Relaxed crystal structures

La2Co15Al2 (R-3m), relaxed in r2SCAN:
{"group": "R-3m", "cell": {"a": 8.42, "c": 12.438}, "sites": [["La", "6c", 0, 0, 0.3544], ["Al", "6c", 0, 0, 0.1037], ["Co", "9d", 0.5, 0, 0.5], ["Co", "18f", 0.2795, 0, 0], ["Co", "18h", 0.5015, 0.4985, 0.1512]]}

Li2La2Co15 (R-3m), relaxed in PBE:
{"group": "R-3m", "cell": {"a": 8.519, "c": 12.092}, "sites": [["La", "6c", 0, 0, 0.3438], ["Li", "6c", 0, 0, 0.0952], ["Co", "9d", 0.5, 0, 0.5], ["Co", "18f", 0.2864, 0, 0], ["Co", "18h", 0.5013, 0.4987, 0.1561]]}

La2Mn2Co15 (R-3m), relaxed in r2SCAN:
{"group": "R-3m", "cell": {"a": 8.48, "c": 12.299}, "sites": [["La", "6c", 0, 0, 0.3507], ["Mn", "6c", 0, 0, 0.1041], ["Co", "9d", 0.5, 0, 0.5], ["Co", "18f", 0.2796, 0, 0], ["Co", "18h", 0.5012, 0.4988, 0.1528]]}
